Relaxed structures from a DFT study of CF2 adsorbed on AlN(0001), with NH2 on three in four of the top Al atoms and NH3 on the rest

They can include metastable forms and reference structures, such as a clean host or a free molecule. Learned potentials proposed many of the starting structures, and made any amorphous part.

A slab (Al48CF2H36N60), relaxed in r2SCAN+rVV10 with the first 57 atoms held:
147
Lattice="10.7517 0 0 -5.3759 9.3113 0 0 0 29" pbc="T T F"
H 1.787 0.009 5
H -0.886 1.552 5
H 1.786 3.095 5
H 7.163 3.113 5
H 4.49 4.656 5
H 1.787 6.216 5
H 7.163 6.199 5
H -0.885 7.759 5
H 1.787 9.303 5
N 7.169 0.002 6.022
N 4.48 1.552 6.023
N 9.854 1.552 6.022
N 1.793 3.106 6.022
N 7.169 3.103 6.022
N -0.896 4.656 6.023
N 4.478 4.656 6.022
N -3.583 6.209 6.023
N 1.793 6.206 6.022
N -0.897 7.76 6.023
N 4.48 7.759 6.023
N -3.583 9.31 6.023
Al 3.621 0.063 6.587
Al 0.896 1.552 6.617
Al 6.199 1.552 6.587
Al 3.62 3.041 6.587
Al -1.755 3.167 6.587
Al 0.823 4.656 6.587
Al 6.272 4.656 6.617
Al -1.755 6.144 6.587
Al 3.62 6.271 6.587
Al 0.896 7.76 6.617
Al 6.199 7.759 6.587
Al 3.621 9.248 6.587
N 3.584 0 8.482
N 8.96 0 8.482
N 0.896 1.552 8.482
N 6.272 1.552 8.482
N -1.792 3.104 8.482
N 3.584 3.104 8.482
N 0.896 4.656 8.482
N 6.272 4.656 8.482
N -1.792 6.207 8.482
N 3.584 6.207 8.482
N -4.48 7.759 8.482
N 0.896 7.759 8.482
Al 1.792 0 9.07
Al 7.168 0 9.07
Al -0.896 1.552 9.07
Al 4.48 1.552 9.07
Al 1.792 3.104 9.07
Al 7.168 3.104 9.07
Al -0.896 4.656 9.07
Al 4.48 4.656 9.07
Al -3.584 6.207 9.07
Al 1.792 6.207 9.07
Al -0.896 7.759 9.07
Al 4.48 7.759 9.07
N 1.791 0.005 10.946
N 7.163 3.107 10.95
N 7.163 6.204 10.947
N -0.889 7.759 10.945
N -0.892 1.547 10.952
N 4.481 1.554 10.957
N 1.79 3.102 10.95
N -0.896 4.654 10.951
N 4.482 4.656 10.952
N 1.792 6.211 10.954
N 4.479 7.76 10.959
N 1.792 9.309 10.954
Al 8.959 0.001 11.572
Al 0.898 1.553 11.582
Al 6.276 1.553 11.561
Al 3.579 3.109 11.569
Al 8.956 3.099 11.557
Al 0.898 4.655 11.563
Al 6.269 4.656 11.584
Al -1.795 6.21 11.553
Al 3.586 6.203 11.571
Al -4.473 7.762 11.56
Al 0.897 7.76 11.578
Al -1.793 9.306 11.556
N 8.955 3.098 13.43
N 0.892 4.661 13.445
N -1.793 6.212 13.425
N -4.469 7.767 13.437
N -1.788 9.302 13.43
N 6.275 1.55 13.452
N 0.899 1.555 13.459
N 3.578 3.103 13.453
N 6.268 4.657 13.461
N 3.591 6.204 13.457
N 0.901 7.765 13.462
N 3.574 9.307 13.466
Al 4.479 1.545 13.985
Al -0.907 4.654 13.98
Al 4.496 7.753 14.005
Al 1.803 0.009 14.069
Al 7.15 0.013 14.057
Al -0.894 1.56 14.076
Al 1.782 3.109 14.087
Al 7.174 3.11 14.088
Al 4.484 4.646 14.096
Al -3.58 6.207 14.062
Al 1.795 6.205 14.065
Al -0.894 7.755 14.065
N 1.915 0.124 15.92
N -0.796 1.486 15.915
N 4.421 1.544 15.906
N 1.65 3.202 15.925
N 7.212 3.206 15.919
N 4.512 4.544 15.939
N -0.995 4.675 15.911
N 7.097 6.245 15.919
N 1.915 6.309 15.896
N -0.849 7.667 15.907
N 4.715 7.771 15.945
H 2.149 8.088 15.949
H 8.441 0.128 16.011
N 2.09 9.137 16.008
H 5.593 7.22 16.143
H 3.509 1.1 16.159
H -0.014 2.079 16.198
H 4.459 2.517 16.227
H -1.889 4.216 16.183
H -0.979 5.658 16.228
H 4.864 8.751 16.234
H 1.11 0.597 16.319
H 6.311 3.522 16.269
H 1.766 4.122 16.33
H -0.213 4.151 16.307
H 7.105 5.302 16.3
H 2.717 5.884 16.337
H 5.146 1.032 16.41
H 3.683 4.277 16.448
H -2.855 6.691 16.353
H 0.016 7.911 16.366
H -1.53 8.222 16.409
H -3.41 8.564 16.433
H 7.451 2.415 16.502
H 5.07 5.157 16.515
H 3.955 7.407 16.512
H 9.211 1.731 16.553
H 2.023 2.51 16.559
H 1.167 6.364 16.572
C 1.888 9.167 17.621
F 5.871 0.091 17.771
F 7.761 1.144 17.929

A slab (Al48CF2H36N60), relaxed in r2SCAN+rVV10 with the first 57 atoms held:
147
Lattice="10.7517 0 0 -5.3759 9.3113 0 0 0 29" pbc="T T F"
H 1.787 0.009 5
H -0.886 1.552 5
H 1.786 3.095 5
H 7.163 3.113 5
H 4.49 4.656 5
H 1.787 6.216 5
H 7.163 6.199 5
H -0.885 7.759 5
H 1.787 9.303 5
N 7.169 0.002 6.022
N 4.48 1.552 6.023
N 9.854 1.552 6.022
N 1.793 3.106 6.022
N 7.169 3.103 6.022
N -0.896 4.656 6.023
N 4.478 4.656 6.022
N -3.583 6.209 6.023
N 1.793 6.206 6.022
N -0.897 7.76 6.023
N 4.48 7.759 6.023
N -3.583 9.31 6.023
Al 3.621 0.063 6.587
Al 0.896 1.552 6.617
Al 6.199 1.552 6.587
Al 3.62 3.041 6.587
Al -1.755 3.167 6.587
Al 0.823 4.656 6.587
Al 6.272 4.656 6.617
Al -1.755 6.144 6.587
Al 3.62 6.271 6.587
Al 0.896 7.76 6.617
Al 6.199 7.759 6.587
Al 3.621 9.248 6.587
N 3.584 0 8.482
N 8.96 0 8.482
N 0.896 1.552 8.482
N 6.272 1.552 8.482
N -1.792 3.104 8.482
N 3.584 3.104 8.482
N 0.896 4.656 8.482
N 6.272 4.656 8.482
N -1.792 6.207 8.482
N 3.584 6.207 8.482
N -4.48 7.759 8.482
N 0.896 7.759 8.482
Al 1.792 0 9.07
Al 7.168 0 9.07
Al -0.896 1.552 9.07
Al 4.48 1.552 9.07
Al 1.792 3.104 9.07
Al 7.168 3.104 9.07
Al -0.896 4.656 9.07
Al 4.48 4.656 9.07
Al -3.584 6.207 9.07
Al 1.792 6.207 9.07
Al -0.896 7.759 9.07
Al 4.48 7.759 9.07
N 1.791 0.007 10.946
N 7.162 6.203 10.946
N -0.89 7.757 10.946
N -0.892 1.549 10.951
N 4.48 1.554 10.958
N 1.787 3.103 10.951
N 7.168 3.108 10.951
N -0.895 4.654 10.958
N 4.483 4.651 10.951
N 1.794 6.213 10.95
N 4.478 7.759 10.957
N 1.788 9.31 10.951
Al 8.954 0.003 11.567
Al 0.895 1.554 11.583
Al 6.277 1.556 11.568
Al 3.576 3.107 11.568
Al 8.96 3.096 11.566
Al 0.903 4.661 11.565
Al 6.27 4.654 11.583
Al -1.798 6.211 11.551
Al 3.586 6.199 11.566
Al -4.474 7.763 11.553
Al 0.898 7.76 11.58
Al -1.793 9.305 11.555
N -1.784 3.095 13.449
N 0.902 4.675 13.449
N -1.804 6.211 13.427
N 3.598 6.194 13.45
N -4.47 7.769 13.428
N -1.789 9.298 13.432
N 0.896 1.554 13.461
N 6.274 1.564 13.452
N 3.564 3.1 13.452
N 6.27 4.655 13.462
N 0.897 7.759 13.459
N 3.572 9.308 13.451
Al 4.474 1.546 13.974
Al -0.899 4.662 13.963
Al 4.489 7.759 13.972
Al 1.799 0.004 14.066
Al 7.155 0.005 14.091
Al 9.858 1.539 14.09
Al 1.767 3.111 14.086
Al 7.178 3.113 14.09
Al 4.485 4.634 14.086
Al 1.811 6.225 14.082
Al 7.158 6.214 14.065
Al -0.896 7.745 14.053
N 1.871 0.107 15.926
N 7.001 0.06 15.931
N 9.879 1.387 15.932
N 4.413 1.498 15.906
N 1.571 3.178 15.926
N 7.295 3.224 15.933
N 4.528 4.452 15.928
N -0.954 4.749 15.892
N 7.035 6.239 15.922
N 1.937 6.371 15.92
N -0.868 7.688 15.936
N 4.578 7.755 15.902
H 1.028 0.589 16.236
H 5.193 0.924 16.244
H 3.508 1.065 16.187
H -1.855 4.353 16.196
H -0.895 5.742 16.174
H 5.41 7.19 16.177
H -0.041 8.225 16.207
H 4.692 8.728 16.214
H 4.506 2.458 16.256
H -0.179 4.2 16.273
H 7.074 5.278 16.258
H 3.706 7.367 16.269
H -1.632 8.231 16.324
H 7.14 0.928 16.425
H 9.043 1.092 16.415
H 7.946 2.634 16.431
H 1.764 4.055 16.389
H 3.666 4.218 16.401
H 2.572 5.768 16.421
H -2.959 6.701 16.409
H -3.539 8.536 16.422
H -0.374 2.08 16.474
H 1.875 2.418 16.52
H 6.441 3.333 16.464
H 5.05 5.103 16.5
H 1.124 6.534 16.496
H 1.955 8.593 16.486
F -0.073 6.113 18.549
C -0.687 7.287 18.526
F -1.959 6.973 18.675

A slab (Al48CF2H36N60), relaxed in r2SCAN+rVV10 with the first 57 atoms held:
147
Lattice="10.7517 0 0 -5.3759 9.3113 0 0 0 29" pbc="T T F"
H 1.787 0.009 5
H -0.886 1.552 5
H 1.786 3.095 5
H 7.163 3.113 5
H 4.49 4.656 5
H 1.787 6.216 5
H 7.163 6.199 5
H -0.885 7.759 5
H 1.787 9.303 5
N 7.169 0.002 6.022
N 4.48 1.552 6.023
N 9.854 1.552 6.022
N 1.793 3.106 6.022
N 7.169 3.103 6.022
N -0.896 4.656 6.023
N 4.478 4.656 6.022
N -3.583 6.209 6.023
N 1.793 6.206 6.022
N -0.897 7.76 6.023
N 4.48 7.759 6.023
N -3.583 9.31 6.023
Al 3.621 0.063 6.587
Al 0.896 1.552 6.617
Al 6.199 1.552 6.587
Al 3.62 3.041 6.587
Al -1.755 3.167 6.587
Al 0.823 4.656 6.587
Al 6.272 4.656 6.617
Al -1.755 6.144 6.587
Al 3.62 6.271 6.587
Al 0.896 7.76 6.617
Al 6.199 7.759 6.587
Al 3.621 9.248 6.587
N 3.584 0 8.482
N 8.96 0 8.482
N 0.896 1.552 8.482
N 6.272 1.552 8.482
N -1.792 3.104 8.482
N 3.584 3.104 8.482
N 0.896 4.656 8.482
N 6.272 4.656 8.482
N -1.792 6.207 8.482
N 3.584 6.207 8.482
N -4.48 7.759 8.482
N 0.896 7.759 8.482
Al 1.792 0 9.07
Al 7.168 0 9.07
Al -0.896 1.552 9.07
Al 4.48 1.552 9.07
Al 1.792 3.104 9.07
Al 7.168 3.104 9.07
Al -0.896 4.656 9.07
Al 4.48 4.656 9.07
Al -3.584 6.207 9.07
Al 1.792 6.207 9.07
Al -0.896 7.759 9.07
Al 4.48 7.759 9.07
N 1.795 0.007 10.948
N -0.891 1.548 10.946
N 1.787 3.102 10.948
N 7.17 3.106 10.948
N 4.483 4.649 10.948
N 1.793 6.215 10.95
N 4.48 1.549 10.962
N -0.896 4.656 10.961
N 7.164 6.203 10.95
N -0.893 7.755 10.951
N 4.481 7.757 10.954
N 1.785 9.307 10.952
Al 8.954 0.001 11.556
Al 0.896 1.552 11.58
Al 6.279 1.556 11.567
Al 3.576 3.105 11.565
Al 8.961 3.093 11.562
Al 0.905 4.661 11.562
Al 6.271 4.651 11.577
Al -1.798 6.212 11.565
Al 3.586 6.197 11.561
Al -4.472 7.765 11.557
Al 0.892 7.759 11.587
Al -1.791 9.301 11.568
N -1.779 3.089 13.442
N 3.566 3.095 13.447
N 0.906 4.675 13.441
N 3.597 6.191 13.44
N -4.47 7.777 13.432
N 3.573 9.305 13.433
N 0.895 1.553 13.455
N 6.283 1.566 13.453
N 6.27 4.647 13.451
N -1.809 6.206 13.457
N 0.882 7.761 13.47
N -1.781 9.29 13.454
Al 4.483 1.546 13.973
Al -0.891 4.654 13.957
Al 4.486 7.757 13.959
Al 1.803 0.014 14.081
Al 7.165 0.004 14.069
Al 9.862 1.53 14.079
Al 1.772 3.109 14.083
Al 7.188 3.119 14.086
Al 4.483 4.631 14.079
Al 1.808 6.224 14.082
Al 7.138 6.207 14.064
Al -0.912 7.735 14.099
N 7.035 0.083 15.914
N 1.912 0.161 15.911
N 9.899 1.347 15.919
N 4.451 1.589 15.902
N 1.573 3.174 15.923
N 7.328 3.28 15.926
N 4.552 4.453 15.922
N -0.873 4.621 15.883
N 2.004 6.345 15.91
N 6.939 6.295 15.893
N 4.49 7.774 15.883
N -0.688 7.771 15.961
H 0.176 8.345 16.047
H -0.121 3.958 16.15
H 3.517 1.277 16.2
H 4.619 2.568 16.184
H -1.799 4.29 16.194
H 5.263 7.17 16.199
H 3.579 7.399 16.187
H 4.623 8.747 16.192
H 5.145 0.973 16.322
H -0.653 5.524 16.288
H 2.688 5.733 16.331
H -3.557 7.181 16.306
H 1.058 0.353 16.418
H 7.081 0.989 16.359
H 9.039 1.141 16.405
H 6.482 3.483 16.444
H 1.817 4.013 16.43
H 5.132 5.115 16.423
H -0.292 1.989 16.463
H 1.834 2.355 16.456
H 7.919 2.661 16.46
H 3.726 4.243 16.462
H 7.279 5.529 16.457
H 2.068 8.694 16.516
H -2.836 8.948 16.496
H 1.255 6.495 16.569
C -1.116 7.541 17.222
H -2.036 6.973 17.336
F -0.153 6.831 18.004
F -1.265 8.713 17.991
